Relaxed point defects in MgGeAs2 (I-42d)

Each is one defect in a periodic cell, named by the atoms that it adds and removes. Nearby atoms may have rearranged, and its site needn't be the most stable one. Unless it was free, the lattice is the bulk crystal's, which may come from another functional.

One As vacancy (As23Ge12Mg12, charge +3), relaxed in r2SCAN:
47
Lattice="-8.9444 2.9815 -5.5499 -2.9815 8.9444 5.5499 2.9815 8.9444 -5.5499" pbc="T T T"
Mg -5.945 8.858 -8.382
Mg -6.217 15.143 -8.12
Ge -2.741 11.506 -7.95
As -7.411 13.203 -6.971
As -7.586 7.309 -6.945
As -4.545 10.485 -6.87
Ge -5.744 6.341 -5.904
Mg -2.919 8.871 -5.464
Ge 0.053 11.924 -5.475
Ge -5.939 11.959 -5.493
Mg -2.97 14.916 -5.516
Ge -5.974 17.846 -5.549
As -7.323 10.472 -4.181
As -7.286 16.338 -4.195
As -4.665 7.406 -4.095
As 1.307 7.377 -4.088
As -1.309 10.439 -4.134
As -4.556 13.403 -4.14
Mg -2.957 5.874 -2.792
Ge -0.021 8.914 -2.772
Ge -6 9.006 -2.797
Mg -8.98 11.945 -2.821
Ge -5.889 14.921 -2.816
Mg -2.936 11.922 -2.737
As -7.471 13.6 -1.471
As -1.47 1.675 -1.364
As -7.406 7.611 -1.385
As -1.578 7.623 -1.432
As -10.388 10.307 -1.371
As -4.511 10.318 -1.402
As -1.441 13.578 -1.384
As -4.448 16.244 -1.375
As -4.465 4.283 -1.327
Mg -0.247 17.668 -0.153
Mg -0.037 6.094 -0.038
Ge -3.044 8.958 -0.027
Mg 0.02 11.881 -0.049
Mg -5.966 11.999 -0.042
Ge -2.967 14.872 -0.016
As -1.633 10.409 1.315
As -7.623 10.485 1.333
As -1.635 4.586 1.351
As -4.356 7.495 1.402
As -4.319 13.393 1.36
Ge -2.986 11.859 2.676
Ge -2.997 6.025 2.78
Mg -5.966 8.986 2.792

One As vacancy (As23Ge12Mg12, charge -3), loosely relaxed in r2SCAN:
47
Lattice="-8.9444 2.9815 -5.5499 -2.9815 8.9444 5.5499 2.9815 8.9444 -5.5499" pbc="T T T"
Mg -5.679 11.985 -10.763
Ge -3.731 12.122 -8.639
Mg -5.986 8.98 -8.422
As -7.302 13.259 -7.097
As -7.461 7.428 -7.013
As -4.552 10.514 -6.93
Mg -8.865 14.868 -5.69
Mg -2.932 9.002 -5.587
Ge -6.009 11.846 -5.545
Ge -6.273 6.012 -5.349
As 1.315 7.471 -4.27
As -4.619 7.54 -4.214
As -1.263 10.492 -4.231
As -4.65 13.397 -4.183
As -7.324 16.359 -4.201
As -7.387 10.463 -4.062
Mg -8.434 5.71 -3.044
Ge 0.003 8.948 -2.846
Ge -5.928 8.965 -2.757
Mg -2.978 11.902 -2.829
Mg -3.153 5.934 -2.723
Ge -6.043 14.862 -2.748
Mg -8.974 11.977 -2.649
As -4.588 4.046 -1.594
As -7.347 7.517 -1.387
As -1.52 7.621 -1.417
As -1.481 13.552 -1.43
As -4.479 16.235 -1.432
As -1.264 1.535 -1.279
As -4.507 10.363 -1.311
As -10.415 10.297 -1.237
As -7.584 13.653 -1.215
Ge -2.837 3.093 -0.089
Mg -5.819 5.793 -0.099
Mg -0.021 5.99 0.011
Ge -8.867 8.902 0.024
Ge -2.973 8.97 0.012
Ge -3.02 14.865 -0.026
Mg -6.122 11.933 0.119
As -4.296 7.41 1.38
As -1.572 10.467 1.361
As -4.383 13.416 1.424
As -1.43 4.412 1.531
As -7.832 10.544 1.551
Ge -2.862 5.955 2.803
Mg -5.921 9.016 2.821
Ge -2.953 11.947 2.784

One As vacancy (As23Ge12Mg12, charge +1), loosely relaxed in r2SCAN:
47
Lattice="-8.9444 2.9815 -5.5499 -2.9815 8.9444 5.5499 2.9815 8.9444 -5.5499" pbc="T T T"
Mg -5.928 8.871 -8.246
As -7.406 13.272 -7.006
As -7.488 7.253 -6.902
As -4.492 10.624 -6.95
Mg -2.962 8.93 -5.588
Mg -8.917 14.898 -5.584
Ge -6.067 5.855 -5.456
Ge -5.967 11.942 -5.542
Mg -2.973 14.895 -5.515
Ge -5.939 17.845 -5.537
As -4.677 7.442 -4.215
As -7.326 10.443 -4.187
As -1.348 10.441 -4.194
As 1.356 7.398 -4.081
As -4.637 13.414 -4.126
As -7.309 16.372 -4.149
Ge -6.007 3.024 -2.833
Mg -2.987 5.995 -2.814
Mg -8.989 6.054 -2.796
Ge -0.005 8.949 -2.8
Ge -5.952 8.964 -2.813
Mg -8.93 11.937 -2.788
Mg -2.968 11.929 -2.78
Ge -5.986 14.898 -2.737
Mg -2.971 17.913 -2.734
As -4.488 4.347 -1.425
As -7.408 7.583 -1.414
As -1.507 7.633 -1.416
As -10.378 10.285 -1.359
As -4.464 10.288 -1.402
As -1.467 13.568 -1.393
As -4.456 16.231 -1.376
As -1.437 1.643 -1.335
As -7.496 13.542 -1.334
Mg -0.006 5.997 -0.06
Ge -2.986 2.985 -0.019
Ge -2.987 8.958 -0.004
Mg -5.957 11.913 -0.018
Ge -2.962 14.882 0.007
Mg -0.029 17.791 0.018
As -1.652 4.525 1.335
As -4.337 7.482 1.399
As -7.611 10.449 1.388
As -1.613 10.434 1.367
As -4.329 13.409 1.39
Ge -2.966 11.912 2.75
Ge -2.983 6.006 2.793

One As vacancy (As23Ge12Mg12, charge -1), loosely relaxed in r2SCAN:
47
Lattice="-8.9444 2.9815 -5.5499 -2.9815 8.9444 5.5499 2.9815 8.9444 -5.5499" pbc="T T T"
Mg -5.933 9.008 -8.359
Ge -3.317 11.956 -8.396
As -7.473 7.403 -7.057
As -7.353 13.232 -6.996
As -4.444 10.461 -6.798
Ge -0.021 11.907 -5.571
Mg -8.879 14.885 -5.595
Ge -6.376 5.809 -5.537
Ge -5.956 11.843 -5.521
Ge -5.898 17.85 -5.521
Mg -3.012 8.782 -5.45
Mg -8.517 3.266 -5.307
As 1.461 7.581 -4.251
As -4.807 7.304 -4.208
As -1.361 10.409 -4.162
As -7.302 16.391 -4.164
As -7.369 10.419 -4.137
As -4.634 13.401 -4.15
Mg -8.844 5.918 -2.872
Mg -3.07 5.942 -2.817
Ge -5.968 8.909 -2.806
Ge 0.03 8.938 -2.82
Mg -2.993 11.919 -2.771
Mg -8.938 11.959 -2.761
Ge -5.997 14.888 -2.747
As -4.522 4.224 -1.488
As -1.53 7.616 -1.453
As -7.411 7.543 -1.402
As -4.519 10.292 -1.376
As -1.443 13.564 -1.412
As -4.438 16.248 -1.396
As -1.342 1.646 -1.286
As -10.37 10.317 -1.293
As -7.552 13.615 -1.324
Mg -0.027 5.978 -0.075
Mg -5.897 5.891 -0.008
Ge -2.979 8.971 -0.015
Mg -6.061 11.941 0
Ge -2.902 14.943 -0.023
As -4.339 13.468 1.315
As -1.612 4.461 1.367
As -4.31 7.465 1.393
As -1.626 10.467 1.373
As -7.652 10.465 1.469
Ge -3.002 12.006 2.728
Ge -2.929 6.009 2.805
Mg -5.908 9.002 2.837

One As vacancy (As23Ge12Mg12, charge +2, atomic moments summing to 0.5 μB), loosely relaxed in r2SCAN:
47
Lattice="-8.9444 2.9815 -5.5499 -2.9815 8.9444 5.5499 2.9815 8.9444 -5.5499" pbc="T T T"
Mg -5.94 8.869 -8.371
Mg -6.136 15.097 -8.214
Ge -2.742 11.551 -8.002
As -7.513 7.329 -6.991
As -7.405 13.233 -6.982
As -4.538 10.525 -6.897
Ge -6.036 6.002 -5.615
Ge -5.963 17.827 -5.554
Mg -2.94 8.883 -5.497
Ge 0.046 11.931 -5.49
Ge -5.954 11.96 -5.492
Mg -2.989 14.901 -5.509
As -4.688 7.421 -4.171
As -7.329 10.448 -4.194
As -1.33 10.45 -4.151
As -7.292 16.349 -4.178
As 1.33 7.412 -4.106
As -4.599 13.416 -4.111
Mg -2.992 5.96 -2.83
Ge -0.014 8.937 -2.787
Ge -5.961 8.985 -2.817
Mg -8.94 11.951 -2.813
Ge -5.957 14.911 -2.752
Mg -2.95 11.932 -2.743
As -1.464 1.686 -1.369
As -4.455 4.309 -1.351
As -7.397 7.602 -1.405
As -1.547 7.633 -1.431
As -10.374 10.302 -1.373
As -4.49 10.306 -1.4
As -7.496 13.577 -1.396
As -1.448 13.581 -1.383
As -4.45 16.249 -1.381
Mg -0.008 6.04 -0.096
Mg -5.947 11.989 -0.059
Mg -0.174 17.73 -0.13
Ge -3.011 8.967 -0.018
Mg 0.017 11.891 -0.034
Ge -2.966 14.891 -0.01
As -1.631 4.582 1.342
As -7.591 10.456 1.329
As -4.341 7.482 1.387
As -1.639 10.432 1.356
As -4.333 13.422 1.361
Ge -2.982 11.928 2.712
Ge -2.987 6.021 2.786
Mg -5.94 8.969 2.798

One As vacancy (As23Ge12Mg12, charge -2, atomic moments summing to 0.4 μB), loosely relaxed in r2SCAN:
47
Lattice="-8.9444 2.9815 -5.5499 -2.9815 8.9444 5.5499 2.9815 8.9444 -5.5499" pbc="T T T"
Mg -5.954 9.016 -8.387
Ge -3.341 12.027 -8.395
As -7.472 7.404 -7.064
As -7.377 13.232 -6.967
As -4.464 10.466 -6.83
Mg -8.894 14.897 -5.602
Ge -6.346 5.816 -5.528
Mg -3 8.825 -5.467
Ge -5.968 11.837 -5.524
Mg -8.522 3.344 -5.208
As 1.442 7.584 -4.289
As -4.776 7.336 -4.215
As -1.328 10.413 -4.16
As -4.616 13.394 -4.183
As -7.303 16.391 -4.175
As -7.373 10.416 -4.119
Mg -8.793 5.785 -2.943
Mg -3.086 5.928 -2.8
Ge -5.969 8.897 -2.801
Ge 0.037 8.919 -2.81
Mg -2.979 11.918 -2.786
Ge -5.982 14.88 -2.776
Mg -8.948 11.963 -2.737
As -4.489 4.185 -1.455
As -7.424 7.504 -1.428
As -1.524 7.591 -1.439
As -4.517 10.295 -1.382
As -1.461 13.577 -1.411
As -4.45 16.255 -1.411
As -1.331 1.607 -1.302
As -7.531 13.637 -1.341
As -10.407 10.361 -1.234
Ge -2.928 2.977 0.005
Mg -5.872 5.884 -0.034
Mg -0.024 5.952 -0.045
Ge -8.887 8.902 0.005
Ge -2.979 8.965 -0.022
Mg -6.079 11.934 -0.009
Ge -2.938 14.939 -0.018
As -4.366 13.444 1.321
As -4.316 7.471 1.388
As -7.702 10.481 1.447
As -1.625 10.469 1.362
As -1.564 4.461 1.463
Ge -3.013 11.988 2.732
Ge -2.924 6.033 2.829
Mg -5.935 9.023 2.812

One Mg vacancy (As24Ge12Mg11, charge -1, atomic moments summing to 0.5 μB), relaxed in r2SCAN:
47
Lattice="-8.9444 2.9815 -5.5499 -2.9815 8.9444 5.5499 2.9815 8.9444 -5.5499" pbc="T T T"
Mg -5.976 9.051 -8.494
As -7.398 7.378 -6.986
As -4.501 10.59 -6.976
As -7.475 13.286 -6.966
Mg -2.984 8.96 -5.593
Ge -6.006 11.926 -5.57
Ge -0.013 11.929 -5.554
Ge -5.98 5.974 -5.543
Mg -8.939 8.935 -5.543
As -7.398 4.327 -4.437
As 1.427 7.662 -4.406
As -4.614 7.482 -4.172
As -1.365 10.445 -4.157
As -4.631 13.403 -4.181
As -7.28 16.396 -4.172
As -7.343 10.456 -4.111
Mg -8.901 5.854 -2.908
Ge -6.013 3.014 -2.849
Mg -2.977 5.979 -2.79
Ge -5.978 8.931 -2.767
Ge 0.018 8.907 -2.83
Mg -3.01 11.924 -2.768
Ge -5.972 14.881 -2.778
Mg -2.916 17.845 -2.693
Mg -9.046 11.878 -2.636
As -4.477 4.326 -1.433
As -7.46 7.535 -1.429
As -1.482 7.595 -1.389
As -4.487 10.282 -1.359
As -7.465 13.564 -1.373
As -1.501 13.554 -1.398
As -4.478 16.213 -1.372
As -1.417 1.583 -1.252
As -10.586 10.362 -1.133
Mg -5.943 5.962 0.009
Ge -8.934 8.936 -0.041
Ge -2.974 8.937 0.016
Mg -5.981 11.925 0.038
Mg -0.004 11.93 0.002
Ge -2.936 14.921 0.031
As -1.641 4.462 1.402
As -4.289 7.425 1.425
As -7.584 10.396 1.439
As -1.63 10.433 1.423
As -4.312 13.409 1.412
Ge -2.967 11.923 2.838
Ge -2.906 5.976 2.851

One Ge vacancy (As24Ge11Mg12, charge -4), relaxed in r2SCAN:
47
Lattice="-8.9444 2.9815 -5.5499 -2.9815 8.9444 5.5499 2.9815 8.9444 -5.5499" pbc="T T T"
Mg -5.928 11.903 -11.028
Ge -2.949 11.768 -8.268
Mg -5.87 9.132 -8.139
Mg -6.067 14.717 -8.111
As -7.459 7.334 -6.93
As -4.541 10.859 -6.758
As -7.43 13.068 -6.66
Ge -5.988 5.905 -5.565
Mg -3.142 9.04 -5.623
Mg -8.881 14.925 -5.633
Ge -5.941 17.857 -5.553
Ge -0.017 11.914 -5.526
Mg -8.911 8.999 -5.446
Mg -3.035 14.768 -5.414
As -7.083 10.447 -4.374
As -4.899 13.359 -4.341
As -4.657 7.41 -4.167
As -1.435 10.449 -4.193
As -7.272 4.433 -4.072
As 1.316 7.507 -4.056
As -7.346 16.486 -4.091
Mg -8.784 11.828 -3.004
Mg -3.149 12.054 -2.971
Mg -2.978 5.956 -2.808
Ge -6.132 8.89 -2.849
Ge -5.859 14.935 -2.838
Ge -0.011 9.127 -2.674
As -4.486 10.238 -1.517
As -7.461 13.582 -1.484
As -1.47 1.615 -1.361
As -4.436 4.322 -1.399
As -1.497 7.589 -1.414
As -10.371 10.337 -1.411
As -1.537 13.567 -1.415
As -7.454 7.475 -1.313
As -4.499 16.344 -1.307
Mg -5.929 11.935 -0.153
Ge -3.004 8.95 -0.065
Ge -2.956 14.984 0.006
As -7.497 10.436 1.294
As -1.62 10.436 1.342
As -4.306 13.406 1.346
As -1.594 4.423 1.439
As -4.305 7.428 1.379
Ge -2.95 5.956 2.795
Mg -5.954 8.931 2.77
Ge -2.957 11.906 2.766

One Ge vacancy (As24Ge11Mg12, charge -3, atomic moments summing to 0.5 μB), loosely relaxed in r2SCAN:
47
Lattice="-8.9444 2.9815 -5.5499 -2.9815 8.9444 5.5499 2.9815 8.9444 -5.5499" pbc="T T T"
Mg -5.932 11.912 -11.063
Ge -2.993 11.823 -8.288
Mg -5.918 9.071 -8.187
Mg -5.996 14.783 -8.182
As -7.471 7.326 -6.921
As -4.639 10.852 -6.795
As -7.31 13.077 -6.735
Ge -5.968 5.92 -5.579
Mg -3.147 9.054 -5.561
Mg -8.871 14.899 -5.568
Ge -0.017 11.912 -5.539
Mg -8.913 8.98 -5.423
Mg -3.027 14.791 -5.405
As -7.106 10.435 -4.355
As -4.882 13.393 -4.327
As -4.662 7.421 -4.153
As -1.405 10.462 -4.154
As -7.279 4.455 -4.122
As 1.333 7.476 -4.11
As -7.326 16.469 -4.096
Mg -8.789 11.814 -2.972
Mg -3.154 12.058 -2.944
Mg -2.981 5.954 -2.797
Ge -6.122 8.909 -2.835
Ge -5.858 14.94 -2.818
Ge 0.021 14.902 -2.754
Ge 0.031 9.036 -2.705
As -4.492 10.248 -1.494
As -7.453 13.579 -1.478
As -1.474 1.62 -1.382
As -4.459 4.326 -1.391
As -1.483 7.575 -1.4
As -10.38 10.327 -1.41
As -1.522 13.544 -1.406
As -7.435 7.502 -1.306
As -4.509 16.362 -1.305
Ge -2.995 8.949 -0.067
Mg -5.947 11.933 -0.12
Ge -8.928 8.921 -0.008
Ge -2.976 14.96 -0.008
As -7.542 10.443 1.327
As -1.619 4.423 1.438
As -4.299 7.437 1.377
As -1.615 10.411 1.355
As -4.313 13.403 1.356
Mg -5.958 8.935 2.761
Ge -2.95 11.908 2.759

One interstitial As atom (As25Ge12Mg12, charge +1), loosely relaxed in r2SCAN:
49
Lattice="-8.9444 2.9815 -5.5499 -2.9815 8.9444 5.5499 2.9815 8.9444 -5.5499" pbc="T T T"
As -4.868 12.488 -8.915
Mg -5.73 9.373 -8.58
Ge -2.779 11.652 -8.09
Mg -6.056 14.808 -8.025
As -7.372 7.703 -7.401
As -7.583 13.167 -6.706
As -4.379 10.428 -6.64
Ge -6.041 6.23 -6.027
Mg -8.893 20.561 -5.622
Mg -2.867 14.846 -5.47
Mg -8.964 15.022 -5.493
Ge -5.951 11.863 -5.447
Mg -2.96 8.754 -5.284
Ge 0.101 11.955 -5.342
As -8.108 5.332 -5.049
As 1.213 7.51 -4.252
As -4.788 7.232 -4.178
As -7.339 10.359 -4.152
As -7.244 16.502 -4.207
As -1.321 10.436 -4.077
As -4.614 13.432 -4.142
Mg -8.952 11.966 -2.918
Mg -3.035 5.855 -2.828
Ge -5.991 8.853 -2.828
Mg -2.973 11.962 -2.75
Ge -5.944 14.984 -2.837
Ge -0.037 8.922 -2.701
Mg -2.796 17.89 -2.597
As -4.505 10.239 -1.479
As -7.504 13.632 -1.542
As -7.335 7.492 -1.352
As -1.587 7.531 -1.425
As -10.218 10.263 -1.401
As -1.475 13.628 -1.385
As -4.488 16.305 -1.386
As -4.343 4.238 -1.28
As -1.111 1.874 -1.19
Mg -6.043 11.929 -0.173
Mg 0.004 5.912 -0.078
Ge -8.737 8.904 0.02
Ge -3.024 8.945 -0.047
Ge -3.043 14.914 -0.049
As -4.429 13.395 1.232
As -1.659 10.467 1.298
As -7.374 10.398 1.445
As -4.275 7.486 1.46
As -1.527 4.495 1.563
Ge -2.9 12.105 2.574
Ge -2.915 6.011 2.822

One interstitial As atom (As25Ge12Mg12, charge +3), relaxed in r2SCAN:
49
Lattice="-8.9444 2.9815 -5.5499 -2.9815 8.9444 5.5499 2.9815 8.9444 -5.5499" pbc="T T T"
As -6.599 13.822 -9.299
Mg -5.874 8.91 -8.539
Ge -2.926 11.941 -8.224
As -7.366 7.34 -7.087
Mg -6.519 15.625 -7.075
As -4.454 10.525 -7.03
As -7.528 13.124 -6.96
Mg -2.959 8.881 -5.658
Ge -5.927 6.053 -5.643
Mg -8.804 8.873 -5.59
Ge -5.876 11.837 -5.584
Ge -0.023 11.854 -5.609
Mg -2.908 14.923 -5.435
As -7.146 16.375 -4.375
As -7.199 4.332 -4.318
As 1.352 7.42 -4.253
As -4.564 7.436 -4.203
As -7.264 10.417 -4.195
As -1.364 10.373 -4.215
As -4.587 13.367 -4.212
Ge -0.106 8.783 -2.867
Ge -5.836 8.982 -2.85
Ge -5.938 14.856 -2.856
Mg -2.967 5.912 -2.839
Mg -8.854 11.928 -2.817
Mg -2.935 11.899 -2.825
Ge 0.117 14.862 -2.674
As -4.437 16.23 -1.509
As -1.374 1.691 -1.411
As -1.492 7.481 -1.361
As -10.251 10.254 -1.39
As -4.384 10.272 -1.395
As -1.47 13.542 -1.419
As -7.434 13.571 -1.415
As -4.447 4.379 -1.327
As -7.219 7.716 -1.31
Mg -5.887 11.951 -0.086
Ge -2.994 14.897 -0.082
Ge -2.931 8.898 -0.022
Ge -8.683 9.098 0.067
Mg -0.136 11.924 0.069
As -4.293 13.414 1.321
As -1.525 4.328 1.386
As -4.163 7.384 1.446
As -1.611 10.352 1.402
As -7.454 10.585 1.491
Ge -2.922 11.951 2.676
Mg -5.836 8.934 2.786
Mg -2.979 8.798 5.368

One interstitial As atom (As25Ge12Mg12, charge -1), loosely relaxed in r2SCAN:
49
Lattice="-8.9444 2.9815 -5.5499 -2.9815 8.9444 5.5499 2.9815 8.9444 -5.5499" pbc="T T T"
Mg -6.006 8.886 -8.523
Ge -2.981 11.839 -8.358
As -7.334 7.188 -7.04
As -4.538 10.536 -7.005
As -7.46 13.511 -6.725
Mg -3.055 8.969 -5.552
Ge -5.935 11.956 -5.593
Ge -5.973 5.855 -5.544
Mg -2.949 14.884 -5.522
Mg -8.933 15.098 -5.263
As -7.31 10.429 -4.276
As -7.369 4.285 -4.242
As -4.632 7.406 -4.169
As -1.398 10.538 -4.211
As -4.577 13.416 -4.135
As -7.108 16.442 -4.036
As 1.05 7.626 -3.53
Mg -8.951 5.94 -2.894
Mg -8.913 11.962 -2.915
Ge -5.994 8.936 -2.843
Mg -3.005 11.953 -2.761
Ge -5.869 14.875 -2.686
Mg -3.078 6.027 -2.603
Mg -2.957 17.74 -2.649
Ge -0.18 9.341 -2.512
As -0.893 13.181 -1.911
As -10.25 10.269 -1.467
As -4.528 4.257 -1.369
As -7.399 7.529 -1.446
As -4.544 10.32 -1.406
As -7.437 13.508 -1.403
As -1.462 1.473 -1.268
As -1.611 7.796 -1.319
As -4.499 16.219 -1.193
Mg 0.211 6.137 -0.493
Ge -2.931 2.973 -0.05
As -1.041 14.721 -0.093
Ge -8.813 8.905 -0.029
Ge -3.137 8.995 0.071
Mg -5.984 11.93 0.051
Mg -0.172 17.419 0.066
Ge -3.258 15.098 0.571
As -1.317 4.512 0.962
As -7.493 10.355 1.442
As -1.721 10.486 1.365
As -4.288 7.378 1.454
As -4.503 13.345 1.675
Ge -2.595 5.899 2.477
Ge -3.022 11.822 2.883

One interstitial As atom (As25Ge12Mg12, charge -3), loosely relaxed in r2SCAN:
49
Lattice="-8.9444 2.9815 -5.5499 -2.9815 8.9444 5.5499 2.9815 8.9444 -5.5499" pbc="T T T"
Mg -5.85 8.793 -8.406
Ge -2.952 11.818 -8.321
As -7.36 7.13 -7.003
As -4.326 10.384 -6.933
As -7.438 13.517 -6.668
Ge -5.903 11.851 -5.694
Ge -5.973 5.791 -5.558
Mg -2.703 8.637 -5.623
Mg -2.963 14.902 -5.471
Ge -0.508 6.53 -4.565
As -7.295 10.379 -4.313
As -4.673 13.396 -4.257
As -7.198 16.46 -4.305
As -7.369 4.267 -4.175
As -4.597 7.362 -4.23
As -1.368 10.473 -4.231
As 1.28 7.582 -3.036
Mg -8.895 11.937 -2.967
Mg -8.95 5.951 -2.854
Ge -5.932 8.932 -2.888
Mg -3.023 11.981 -2.899
Ge -5.971 14.932 -2.923
Mg -3.051 17.757 -2.68
Mg -3.053 5.984 -2.637
Ge -0.123 9.363 -2.473
As -1.196 13.447 -1.818
As -7.362 7.553 -1.466
As -10.313 10.349 -1.484
As -4.525 10.381 -1.454
As -7.438 13.515 -1.496
As -4.368 15.903 -1.513
As -1.648 7.821 -1.354
As -4.52 4.278 -1.322
As -1.488 1.385 -1.195
Mg 0.208 6.158 -0.573
Ge -8.812 8.99 -0.122
Ge -2.914 2.968 -0.019
Ge -3.144 9.027 0.031
Mg -5.905 12.061 0.014
Mg -0.141 12.189 0.131
As -1.304 14.909 0.105
Mg -0.21 17.355 0.235
As -1.34 4.542 1.026
As -1.704 10.474 1.349
As -7.472 10.437 1.357
As -4.286 7.445 1.451
As -4.43 13.3 1.755
Ge -2.669 5.919 2.529
Ge -3.04 11.727 2.923

One interstitial As atom (As25Ge12Mg12, charge +2, atomic moments summing to 0.5 μB), loosely relaxed in r2SCAN:
49
Lattice="-8.9444 2.9815 -5.5499 -2.9815 8.9444 5.5499 2.9815 8.9444 -5.5499" pbc="T T T"
As -6.36 13.779 -9.24
Mg -5.88 8.863 -8.505
Ge -2.831 11.882 -8.199
Mg -6.6 15.71 -7.263
As -7.391 7.326 -7.019
As -4.41 10.482 -7.025
As -7.418 13.093 -7.014
Ge -5.907 6.016 -5.621
Mg -2.943 8.863 -5.601
Ge -5.836 11.816 -5.591
Mg -8.876 8.88 -5.549
Ge 0.069 11.892 -5.515
As -7.17 16.358 -4.403
As -7.056 4.19 -4.334
As 1.321 7.345 -4.228
As -4.566 7.42 -4.171
As -7.261 10.424 -4.215
As -1.308 10.366 -4.208
As -4.562 13.373 -4.232
Ge -5.865 8.98 -2.852
Mg -2.9 11.912 -2.859
Ge -5.931 14.858 -2.883
Mg -2.962 5.903 -2.797
Ge -0.071 8.779 -2.844
Mg -8.88 11.927 -2.834
As -4.391 10.311 -1.455
As -7.43 13.571 -1.452
As -1.47 13.578 -1.452
As -4.456 16.204 -1.475
As -1.358 1.688 -1.366
As -10.326 10.302 -1.405
As -4.402 4.341 -1.276
As -1.505 7.516 -1.349
As -7.266 7.709 -1.342
Mg -5.906 11.938 -0.102
Ge -3.022 14.841 -0.066
Mg -0.043 17.734 -0.078
Ge -2.975 8.946 -0.041
Ge -8.737 9.094 0.024
Mg -0.104 11.897 -0.034
Mg -5.903 5.994 0.062
As -4.325 13.375 1.35
As -4.313 7.534 1.415
As -1.603 10.384 1.358
As -1.615 4.492 1.475
As -7.429 10.515 1.465
Ge -2.92 11.933 2.7
Ge -2.98 6.046 2.772
Mg -5.883 8.975 2.876

One interstitial As atom (As25Ge12Mg12, charge -2, atomic moments summing to 0.5 μB), loosely relaxed in r2SCAN:
49
Lattice="-8.9444 2.9815 -5.5499 -2.9815 8.9444 5.5499 2.9815 8.9444 -5.5499" pbc="T T T"
Mg -5.96 8.791 -8.528
Ge -2.972 11.832 -8.368
As -4.496 10.472 -7.064
As -7.353 7.154 -7.033
As -7.466 13.506 -6.719
Ge -5.916 11.913 -5.658
Ge -5.962 5.84 -5.562
Mg -2.994 8.929 -5.615
Mg -2.95 14.889 -5.508
Mg -8.965 15.098 -5.294
Ge -0.331 6.289 -4.803
As -7.309 10.403 -4.318
As -7.36 4.291 -4.233
As -4.607 7.401 -4.207
As -1.413 10.547 -4.239
As -4.597 13.401 -4.177
As -7.101 16.421 -4.129
As 1.141 7.621 -3.281
Mg -8.957 5.948 -2.887
Ge -5.974 8.935 -2.881
Mg -8.889 11.94 -2.941
Mg -3.015 11.968 -2.784
Ge -5.856 14.886 -2.757
Mg -3.081 6.011 -2.628
Mg -2.99 17.756 -2.631
Ge -0.207 9.371 -2.505
As -0.986 13.272 -1.85
As -7.38 7.542 -1.462
As -10.264 10.298 -1.461
As -4.53 4.266 -1.369
As -4.549 10.334 -1.419
As -7.425 13.513 -1.449
As -1.659 7.804 -1.343
As -1.471 1.423 -1.202
As -4.471 16.158 -1.234
Mg 0.218 6.173 -0.585
Ge -8.801 8.932 -0.056
Ge -2.924 2.989 -0.04
Mg -5.954 11.986 0.039
As -1.112 14.76 0.013
Ge -3.157 8.998 0.068
Mg -0.184 17.371 0.167
As -1.315 4.551 0.977
As -7.469 10.384 1.412
As -1.715 10.461 1.367
As -4.306 7.397 1.473
As -4.472 13.323 1.721
Ge -2.616 5.915 2.504
Ge -3.036 11.758 2.909

One interstitial Mg atom (As24Ge12Mg13, charge +2), loosely relaxed in r2SCAN:
49
Lattice="-8.9444 2.9815 -5.5499 -2.9815 8.9444 5.5499 2.9815 8.9444 -5.5499" pbc="T T T"
Mg -5.963 8.928 -8.369
As -4.506 10.588 -6.998
As -7.472 7.339 -6.944
As -7.455 13.269 -6.943
Ge -6.048 5.963 -5.553
Mg -2.993 9.073 -5.579
Ge -5.963 11.923 -5.593
Mg -2.979 5.956 -5.456
Mg -8.932 8.931 -5.49
Ge -0.007 11.916 -5.505
Mg -8.933 20.86 -5.544
As 1.349 7.468 -4.15
As -7.255 10.421 -4.172
As -4.597 13.39 -4.214
As -7.318 16.412 -4.233
As -7.324 4.465 -4.146
As -4.607 7.439 -4.146
As -1.34 10.424 -4.132
Ge -5.965 14.9 -2.939
Ge -5.965 2.98 -2.789
Mg -8.952 5.974 -2.772
Ge 0.001 8.938 -2.763
Mg -8.974 11.853 -2.84
Mg -2.971 11.938 -2.796
Ge -5.945 8.986 -2.73
Mg -2.969 5.96 -2.491
As -7.431 7.601 -1.401
As -10.437 10.288 -1.387
As -4.401 10.274 -1.387
As -7.478 13.553 -1.45
As -1.48 13.557 -1.415
As -4.455 16.258 -1.443
As -1.505 1.634 -1.34
As -4.506 4.271 -1.327
As -1.435 7.631 -1.297
Mg -5.954 5.98 0.001
Ge -8.929 8.952 -0.04
Mg -5.96 11.802 -0.02
Mg -0.012 11.917 -0.034
Ge -2.899 14.905 -0.008
Ge -2.964 8.946 0.051
As -1.645 4.473 1.405
As -4.326 7.454 1.401
As -7.618 10.425 1.39
As -1.634 10.47 1.406
As -4.323 13.422 1.409
Mg -5.924 9.007 2.736
Ge -2.975 5.97 2.771
Ge -2.983 11.878 2.84

One interstitial Mg atom (As24Ge12Mg13, charge +1, atomic moments summing to 0.5 μB), relaxed in r2SCAN:
49
Lattice="-8.9444 2.9815 -5.5499 -2.9815 8.9444 5.5499 2.9815 8.9444 -5.5499" pbc="T T T"
Mg -5.959 11.926 -11.061
Mg -5.993 8.903 -8.333
Ge -2.986 11.923 -8.314
As -4.512 10.572 -6.981
As -7.441 13.272 -6.984
As -7.457 7.296 -6.908
Mg -2.975 9.051 -5.573
Ge -5.98 11.927 -5.598
Ge -5.996 5.971 -5.528
Mg -2.974 5.978 -5.515
Mg -8.917 8.933 -5.504
Ge 0.009 11.906 -5.512
As 1.342 7.445 -4.153
As -7.29 10.464 -4.16
As -4.59 13.393 -4.238
As -7.347 16.403 -4.223
As -7.302 4.474 -4.132
As -4.553 7.436 -4.089
As -1.338 10.43 -4.128
Ge -5.969 14.893 -2.958
Mg -8.934 5.996 -2.781
Ge -0.001 8.922 -2.775
Ge -5.964 9.008 -2.754
Mg -8.982 11.836 -2.807
Mg -2.991 11.927 -2.784
Ge -0.007 14.908 -2.768
Mg -2.976 5.954 -2.544
As -7.486 13.546 -1.483
As -4.436 16.278 -1.508
As -7.447 7.636 -1.39
As -10.459 10.286 -1.362
As -4.426 10.289 -1.355
As -1.501 13.548 -1.397
As -1.486 1.62 -1.334
As -4.499 4.276 -1.317
As -1.439 7.608 -1.328
Mg -5.957 6.005 -0.015
Ge -8.95 8.949 -0.016
Ge -2.934 8.944 0.032
Mg -5.971 11.848 -0.002
Mg -0.008 11.888 -0.044
Ge -2.95 14.905 -0.004
As -1.646 4.483 1.404
As -4.31 7.458 1.386
As -7.63 10.44 1.392
As -1.572 10.409 1.408
As -4.376 13.46 1.451
Mg -5.901 9.029 2.708
Ge -2.946 11.857 2.801
